Relaxed point defects in La3SrZnLiSb2O12 (P21)

Each is one defect in a periodic cell, named by the atoms that it adds and removes. Nearby atoms may have rearranged, and its site needn't be the most stable one. Unless it was free, the lattice is the bulk crystal's, which may come from another functional.

One O vacancy (La12Li4O47Sb8Sr4Zn4, charge +2), loosely relaxed in r2SCAN:
79
Lattice="0.0116 5.7005 -7.9804 0.0116 -5.7005 -7.9804 -11.2754 0 -0.0033" pbc="T T T"
O -4.674 -0.026 -15.865
O -2.645 -1.17 -14.292
O -8.229 -1.111 -14.202
Sb -9.837 0.01 -13.965
Sb -4.19 0.029 -13.945
O -10.995 -1.574 -13.579
O -5.343 -1.56 -13.588
O -5.734 1.234 -13.556
O -0.128 1.184 -13.57
O -1.833 -2.766 -11.98
La -6.953 -0.246 -11.984
La -1.364 -0.213 -11.971
O -9.393 0.105 -12
O -3.722 0.125 -12.029
La -9.824 2.654 -11.995
O -7.46 -2.803 -11.888
La -4.205 2.549 -11.821
O -11.113 -1.655 -10.382
O -5.446 -1.702 -10.358
O -5.896 1.261 -10.379
O -0.241 1.259 -10.361
O -5.386 3.976 -10.245
Sb -1.387 -2.856 -10.004
Sb -7.009 -2.844 -9.95
Li -4.215 -0.067 -9.992
Zn -9.845 0 -9.963
Sb -1.378 2.843 -9.955
Sb -7.005 2.863 -9.979
O -2.963 -4.041 -9.842
O -8.536 -4.081 -9.682
O -2.572 -1.308 -9.74
O -8.127 -1.225 -9.668
O -8.604 1.718 -9.735
O -3.026 1.743 -9.728
O -2.519 4.439 -9.721
O -8.084 4.515 -9.618
O -1.04 -2.947 -8.066
La -4.103 -2.771 -8.149
Sr -1.38 0.131 -8.058
O -6.547 2.693 -8.054
La -4.148 3.233 -8.088
Sr -1.425 -5.509 -8.009
O -6.549 -2.972 -8.027
Sr -9.825 -2.685 -7.977
O -0.98 2.725 -8.043
Sr -9.782 3.052 -7.952
La -7.098 -5.447 -7.89
O -10.187 -0.106 -7.937
La -7.204 0.261 -7.92
O -10.236 5.618 -7.91
O -4.862 -0.391 -7.824
O -2.79 -1.277 -6.37
O -3.155 1.684 -6.403
O -3.1 -4.051 -6.301
O -8.721 -4.102 -6.234
O -8.253 -1.124 -6.196
O -8.74 1.588 -6.195
Sb -4.148 0.082 -6.08
Zn -1.366 2.855 -6.056
Li -7.26 -2.921 -5.97
Zn -1.392 -2.891 -6.019
Sb -9.881 -0.006 -5.995
Li -7.089 2.899 -6.006
O -5.859 0.924 -5.667
O -11.053 -1.578 -5.61
O -0.201 1.147 -5.621
O -3.839 -0.046 -4.167
O -9.505 0.095 -4.003
La -9.862 2.653 -4.024
La -4.277 2.656 -3.966
O -1.831 -2.754 -3.948
O -7.416 -2.561 -3.93
La -1.374 -0.225 -3.923
La -7.129 -0.06 -3.858
O -11.1 -1.674 -2.385
O -0.21 1.29 -2.392
O -5.835 1.293 -2.334
Li -4.223 0.002 -2.044
Zn -9.884 -0.013 -1.917

One O vacancy (La12Li4O47Sb8Sr4Zn4), loosely relaxed in r2SCAN:
79
Lattice="0.0116 5.7005 -7.9804 0.0116 -5.7005 -7.9804 -11.2754 0 -0.0033" pbc="T T T"
O -10.226 0.018 -15.853
O -2.634 -1.195 -14.264
O -8.235 -1.12 -14.221
Sb -4.199 -0.012 -13.976
Sb -9.823 0.019 -13.936
O -11.002 -1.561 -13.581
O -5.352 -1.594 -13.615
O -5.768 1.148 -13.578
O -0.122 1.202 -13.509
O -3.73 0.096 -12.057
La -6.944 -0.282 -11.977
La -1.387 -0.246 -11.956
O -9.401 0.055 -11.969
O -1.809 -2.782 -11.944
O -7.499 -2.733 -11.892
La -9.94 2.593 -11.935
La -4.241 2.599 -11.938
O -11.097 -1.676 -10.374
O -5.881 1.201 -10.369
O -0.258 1.273 -10.388
O -5.429 -1.745 -10.34
Sb -7.125 2.839 -10.206
Sb -7.018 -2.869 -9.969
Sb -1.379 -2.858 -9.958
Li -4.219 -0.012 -9.989
Zn -9.855 -0.05 -9.894
Sb -1.406 2.855 -9.938
O -8.593 -4.004 -9.65
O -2.972 -3.994 -9.726
O -2.53 -1.279 -9.722
O -3.008 1.728 -9.704
O -2.539 4.438 -9.706
O -8.08 -1.224 -9.611
O -8.694 1.6 -9.624
O -6.642 2.762 -8.229
O -6.515 -3.054 -8.064
La -4.133 -2.636 -8.077
La -4.269 3.083 -8.118
La -7.093 -5.527 -7.956
Sr -1.447 -5.524 -8
O -0.99 -2.961 -8.031
Sr -1.452 0.198 -8.012
La -7.143 0.328 -7.968
O -0.934 2.741 -8.039
Sr -9.737 3.111 -7.961
Sr -9.79 -2.714 -7.893
O -10.27 -0.204 -7.883
O -4.751 -0.194 -7.902
O -4.701 5.558 -7.907
O -3.155 1.624 -6.402
O -3.115 -4.08 -6.344
O -2.678 -1.203 -6.318
O -8.727 1.583 -6.274
Li -6.968 -2.812 -6.18
O -8.217 -1.141 -6.177
O -8.685 -4.08 -6.094
Zn -1.415 2.817 -6.064
Zn -1.407 -2.861 -6.022
Sb -9.837 -0.02 -5.977
Sb -4.239 -0.018 -6.007
Li -7.071 2.86 -5.977
O -5.803 1.168 -5.679
O -0.151 1.157 -5.587
O -11.015 -1.587 -5.53
O -5.388 -1.584 -5.512
O -3.737 0.185 -4.104
La -6.949 -0.152 -4.004
La -1.395 -0.206 -3.958
O -9.395 0.125 -4.019
La -9.867 2.636 -4.025
La -4.259 2.628 -4.002
O -1.837 -2.74 -3.945
O -11.119 -1.666 -2.369
O -5.416 -1.696 -2.375
O -5.893 1.257 -2.409
O -0.222 1.271 -2.383
Li -4.201 -0.006 -2.031
Zn -9.847 0.016 -1.945
O -8.19 -1.12 -1.633

One O vacancy (La12Li4O47Sb8Sr4Zn4, charge +1, atomic moments summing to 0.6 μB), loosely relaxed in r2SCAN:
79
Lattice="0.0116 5.7005 -7.9804 0.0116 -5.7005 -7.9804 -11.2754 0 -0.0033" pbc="T T T"
O -10.209 -0.007 -15.869
O -2.642 -1.197 -14.279
O -8.228 -1.119 -14.23
Sb -4.208 -0.015 -13.986
Sb -9.826 0.01 -13.944
O -11 -1.572 -13.596
O -5.341 -1.604 -13.597
O -5.796 1.138 -13.628
O -0.125 1.195 -13.524
O -3.739 0.126 -12.068
La -6.951 -0.313 -12.02
La -1.394 -0.247 -11.96
O -9.41 0.044 -11.976
La -4.228 2.614 -11.974
O -7.507 -2.77 -11.888
O -1.802 -2.778 -11.944
La -9.975 2.591 -11.947
O -5.927 1.277 -10.486
O -11.1 -1.671 -10.365
O -5.45 -1.712 -10.351
O -0.25 1.272 -10.384
Sb -7.023 -2.855 -9.967
Sb -1.382 -2.855 -9.959
Li -4.182 -0.01 -10.014
Sb -7.076 2.85 -10.032
Zn -9.846 -0.057 -9.911
Sb -1.416 2.848 -9.947
O -2.972 -3.995 -9.728
O -2.54 -1.276 -9.733
O -8.675 1.67 -9.711
O -3.02 1.721 -9.72
O -2.566 4.421 -9.709
O -8.566 -4.035 -9.621
O -8.099 -1.215 -9.619
O -6.523 -2.992 -8.059
La -4.122 -2.623 -8.085
O -6.582 2.697 -8.141
Sr -1.444 -5.522 -8.011
O -0.993 -2.947 -8.033
Sr -1.431 0.172 -8.007
O -0.978 2.73 -8.04
La -4.178 3.069 -8.044
La -7.088 -5.467 -7.922
Sr -9.8 -2.71 -7.896
O -10.217 -0.164 -7.894
O -4.75 -0.171 -7.9
La -7.13 0.241 -7.905
Sr -9.792 3.079 -7.938
O -4.714 5.535 -7.917
O -3.13 -4.078 -6.352
O -3.137 1.616 -6.367
O -2.688 -1.213 -6.315
O -8.701 1.566 -6.267
Li -6.957 -2.786 -6.178
O -8.689 -4.081 -6.092
O -8.218 -1.151 -6.146
Zn -1.415 -2.869 -6.035
Sb -9.839 -0.017 -5.966
Sb -4.236 -0.019 -5.997
Li -7.056 2.838 -5.986
Zn -1.405 2.819 -6.049
O -5.797 1.165 -5.66
O -11.017 -1.582 -5.553
O -0.14 1.167 -5.589
O -5.403 -1.584 -5.536
O -3.75 0.157 -4.09
O -1.818 -2.748 -3.956
La -1.402 -0.197 -3.961
La -6.953 -0.101 -3.991
O -9.4 0.127 -4.004
La -9.883 2.643 -4.017
La -4.245 2.628 -3.988
O -11.131 -1.664 -2.364
O -5.509 -1.681 -2.444
O -5.877 1.278 -2.375
O -0.224 1.274 -2.379
Li -4.192 0.014 -2.002
Zn -9.862 0.011 -1.947
O -8.173 -1.18 -1.671

One O vacancy (La12Li4O47Sb8Sr4Zn4, charge +2), loosely relaxed in HSE06:
79
Lattice="0.0116 5.7005 -7.9804 0.0116 -5.7005 -7.9804 -11.2754 0 -0.0033" pbc="T T T"
O -4.694 -0.047 -15.853
O -2.646 -1.146 -14.309
O -8.22 -1.081 -14.204
Sb -9.836 0.008 -13.962
Sb -4.195 0.028 -13.943
O -10.977 -1.571 -13.566
O -5.318 -1.563 -13.561
O -0.129 1.163 -13.555
O -5.731 1.22 -13.545
O -1.852 -2.752 -11.974
La -6.939 -0.267 -11.99
La -1.349 -0.242 -11.966
O -9.377 0.125 -12.007
O -3.686 0.144 -12.043
La -9.838 2.636 -11.989
O -7.499 -2.776 -11.873
La -4.209 2.521 -11.811
O -11.114 -1.672 -10.393
O -5.441 -1.722 -10.369
O -5.911 1.261 -10.402
O -0.258 1.26 -10.371
O -5.382 3.962 -10.27
Sb -1.389 -2.853 -10.01
Sb -7.013 -2.844 -9.954
Li -4.207 -0.073 -10.002
Zn -9.838 -0.005 -9.958
Sb -1.378 2.844 -9.956
Sb -7 2.861 -9.979
O -2.974 -4.014 -9.839
O -8.539 -4.066 -9.662
O -2.552 -1.303 -9.728
O -8.599 1.73 -9.714
O -3.026 1.766 -9.733
O -2.499 4.444 -9.717
O -8.102 -1.221 -9.643
O -8.061 4.514 -9.605
O -1.035 -2.96 -8.081
La -4.098 -2.744 -8.146
Sr -1.374 0.145 -8.07
O -6.522 2.672 -8.069
O -0.97 2.717 -8.057
La -4.143 3.248 -8.101
Sr -1.421 -5.497 -8.013
O -6.527 -2.996 -8.048
Sr -9.836 -2.674 -7.972
La -7.105 -5.427 -7.885
O -10.197 -0.118 -7.921
La -7.19 0.265 -7.901
Sr -9.788 3.066 -7.949
O -10.248 5.606 -7.895
O -4.867 -0.412 -7.795
O -2.78 -1.252 -6.379
O -3.172 1.701 -6.425
O -3.125 -4.046 -6.318
O -8.748 -4.094 -6.238
O -8.25 -1.099 -6.192
O -8.764 1.592 -6.209
Sb -4.137 0.102 -6.091
Zn -1.368 2.857 -6.059
Li -7.279 -2.924 -5.961
Zn -1.396 -2.898 -6.023
Sb -9.882 -0.006 -5.988
Li -7.1 2.909 -6.006
O -11.029 -1.583 -5.597
O -5.851 0.895 -5.649
O -0.207 1.126 -5.613
O -3.807 -0.033 -4.189
O -9.498 0.113 -4.007
La -9.882 2.628 -4.027
La -4.283 2.635 -3.965
O -1.844 -2.742 -3.941
O -7.45 -2.559 -3.912
La -1.359 -0.249 -3.926
La -7.14 -0.088 -3.863
O -11.105 -1.689 -2.397
O -5.858 1.294 -2.37
O -0.238 1.287 -2.405
Li -4.225 0.008 -2.056
Zn -9.883 -0.016 -1.911

One O vacancy (La12Li4O47Sb8Sr4Zn4, charge +1, atomic moments summing to 0.6 μB), relaxed in HSE06:
79
Lattice="0.0116 5.7005 -7.9804 0.0116 -5.7005 -7.9804 -11.2754 0 -0.0033" pbc="T T T"
O -2.664 -1.185 -14.295
O -8.218 -1.084 -14.219
Sb -9.838 0.007 -13.968
Sb -4.205 0.01 -13.962
O -10.983 -1.572 -13.567
O -5.754 1.186 -13.567
O -0.136 1.163 -13.552
O -5.332 -1.566 -13.547
O -3.699 0.162 -12.059
O -1.848 -2.755 -11.959
La -6.94 -0.283 -11.992
La -1.363 -0.246 -11.959
O -9.375 0.114 -12.01
La -9.851 2.614 -11.979
O -7.52 -2.753 -11.862
La -4.231 2.534 -11.861
O -11.102 -1.685 -10.4
O -5.442 -1.737 -10.372
O -5.928 1.268 -10.418
O -0.257 1.265 -10.375
O -5.407 3.96 -10.322
Sb -1.385 -2.858 -9.995
Sb -7.018 -2.847 -9.953
Li -4.206 -0.059 -10.004
Sb -1.39 2.846 -9.959
Sb -7.017 2.868 -9.998
Zn -9.839 -0.012 -9.942
O -2.989 -3.976 -9.766
O -2.528 -1.285 -9.727
O -8.599 1.725 -9.703
O -3.035 1.764 -9.743
O -2.512 4.431 -9.702
O -8.554 -4.046 -9.635
O -8.082 -1.206 -9.626
O -8.067 4.522 -9.616
O -6.508 -2.989 -8.052
O -0.996 -2.974 -8.08
La -4.105 -2.655 -8.132
O -6.526 2.692 -8.092
La -4.152 3.147 -8.06
Sr -1.456 -5.504 -8.012
Sr -9.813 -2.653 -7.962
Sr -1.44 0.18 -8.027
O -0.998 2.715 -8.048
Sr -9.796 3.062 -7.952
La -7.094 -5.433 -7.904
O -4.787 -0.268 -7.893
O -10.228 -0.114 -7.92
La -7.126 0.284 -7.921
O -10.263 5.597 -7.899
O -4.729 5.57 -7.878
O -3.146 -4.064 -6.355
O -3.217 1.594 -6.377
O -2.649 -1.222 -6.338
O -8.742 -4.098 -6.247
O -8.204 -1.069 -6.223
O -8.755 1.604 -6.23
Li -7.25 -2.915 -5.963
Zn -1.401 -2.882 -6.039
Sb -9.857 0 -6.001
Sb -4.226 -0.049 -6
Zn -1.412 2.817 -6.042
Li -7.082 2.888 -5.997
O -10.976 -1.59 -5.595
O -5.849 1.051 -5.622
O -0.179 1.137 -5.604
O -3.725 0.117 -4.085
La -1.38 -0.247 -3.963
O -9.451 0.121 -4.02
La -9.88 2.625 -4.033
La -4.293 2.572 -4
O -1.85 -2.747 -3.942
O -7.489 -2.579 -3.925
La -7.089 -0.114 -3.92
O -11.102 -1.697 -2.388
O -5.899 1.271 -2.367
O -0.241 1.279 -2.42
Li -4.216 -0.005 -2.033
Zn -9.878 -0.01 -1.921

One O vacancy (La12Li4O47Sb8Sr4Zn4), loosely relaxed in HSE06:
79
Lattice="0.0116 5.7005 -7.9804 0.0116 -5.7005 -7.9804 -11.2754 0 -0.0033" pbc="T T T"
O -2.665 -1.201 -14.278
O -8.223 -1.08 -14.231
Sb -9.845 0.009 -13.977
Sb -4.211 0.002 -13.976
O -10.987 -1.569 -13.567
O -5.768 1.174 -13.589
O -0.147 1.158 -13.554
O -5.338 -1.564 -13.533
O -3.696 0.186 -12.074
La -6.94 -0.284 -11.998
O -9.379 0.114 -12.015
La -9.873 2.606 -11.982
O -7.548 -2.718 -11.851
O -1.842 -2.749 -11.947
La -1.367 -0.248 -11.948
La -4.23 2.547 -11.889
O -11.086 -1.692 -10.399
O -5.444 -1.743 -10.366
O -5.928 1.281 -10.437
O -0.253 1.266 -10.37
O -11.088 3.995 -10.363
O -5.442 3.977 -10.393
Sb -1.377 -2.862 -9.986
Sb -7.025 -2.844 -9.952
Li -4.207 -0.015 -9.991
Sb -1.394 2.849 -9.959
Sb -7.029 2.875 -10.017
Zn -9.838 -0.012 -9.93
O -2.989 -3.95 -9.71
O -2.5 -1.272 -9.723
O -8.597 1.72 -9.695
O -3.029 1.755 -9.745
O -2.52 4.418 -9.702
O -8.574 -4.024 -9.618
O -8.076 -1.191 -9.606
O -8.086 4.519 -9.619
O -6.499 -2.984 -8.051
O -0.954 -2.989 -8.083
La -4.105 -2.57 -8.138
O -6.523 2.71 -8.114
Sr -1.479 -5.508 -8.021
Sr -9.8 -2.629 -7.952
O -4.734 -0.161 -7.951
Sr -1.481 0.196 -7.991
O -1.019 2.717 -8.04
La -4.151 3.037 -8.004
Sr -9.813 3.056 -7.953
La -7.085 -5.444 -7.923
O -10.253 -0.1 -7.917
La -7.067 0.298 -7.928
O -4.737 5.497 -7.881
O -10.283 5.583 -7.903
O -3.167 -4.063 -6.387
O -8.748 -4.099 -6.258
O -2.538 -1.194 -6.285
O -8.178 -1.045 -6.251
O -3.237 1.532 -6.318
O -8.754 1.621 -6.241
Zn -1.399 -2.875 -6.062
Li -7.22 -2.922 -5.991
Sb -9.838 0.01 -6.009
Zn -1.441 2.787 -6.024
Li -7.066 2.86 -5.966
Sb -4.316 -0.196 -5.926
O -10.923 -1.599 -5.605
O -0.161 1.142 -5.599
O -5.854 1.155 -5.598
La -1.415 -0.255 -4.015
La -7.047 -0.133 -3.967
O -9.418 0.128 -4.03
O -3.687 0.175 -4.013
La -4.3 2.518 -4.026
La -9.893 2.616 -4.037
O -1.841 -2.768 -3.945
O -7.533 -2.602 -3.937
O -5.934 1.259 -2.366
O -0.251 1.269 -2.439
Li -4.194 -0.031 -2.012
Zn -9.883 -0.005 -1.933
